Relaxed structures from a DFT study of a free-standing (210) film of 2 cation layers cut from brookite (Pbca) TiO2; indexed on a 9.2 × 5.4 × 5.1 Å cell, bare

They can include metastable forms, forms that only their symmetry keeps from distorting, and reference structures, such as a clean host or a free molecule. Many lattices were held, and may come from another functional. Learned potentials proposed many of the starting structures, and made any amorphous part.

A film (32 O and 16 Ti atoms), relaxed in r2SCAN+rVV10:
48
Lattice="5.1229 0 0 0 14.229 0 0 0 19.9" pbc="T T F"
O 2.874 0.763 7.02
O 4.808 7.878 7.02
O 1.786 4.234 7.061
O 0.773 11.349 7.063
O 4.227 3.327 7.628
O 3.455 10.442 7.629
O 2.396 6.804 7.781
O 0.163 13.918 7.782
Ti 4.317 1.429 7.925
Ti 3.365 8.544 7.924
Ti 3.18 4.994 7.957
Ti 4.502 12.109 7.959
O 4.973 5.594 8.429
Ti 0.671 7.335 8.449
O 2.708 12.708 8.43
Ti 1.889 0.22 8.45
Ti 0.758 3.824 8.484
Ti 1.801 10.939 8.487
O 0.987 1.955 8.579
O 1.572 9.069 8.58
O 3.502 1.121 9.448
O 4.179 8.236 9.448
O 2.396 4.495 9.478
O 0.163 11.61 9.48
O 4.957 3.688 10.42
O 2.724 10.803 10.422
O 0.941 7.063 10.451
O 1.618 14.178 10.452
O 3.549 6.229 11.319
O 4.133 13.344 11.32
Ti 3.319 4.36 11.413
Ti 4.362 11.474 11.416
Ti 3.232 0.849 11.45
O 2.412 2.59 11.47
Ti 4.45 7.964 11.45
O 0.147 9.705 11.472
Ti 0.618 3.19 11.941
Ti 1.94 10.304 11.943
Ti 1.755 6.755 11.975
Ti 0.803 13.87 11.976
O 4.957 1.381 12.119
O 2.725 8.495 12.119
O 1.665 4.857 12.271
O 0.893 11.972 12.273
O 4.348 3.95 12.837
O 3.334 11.064 12.839
O 2.246 0.306 12.88
O 0.313 7.42 12.879
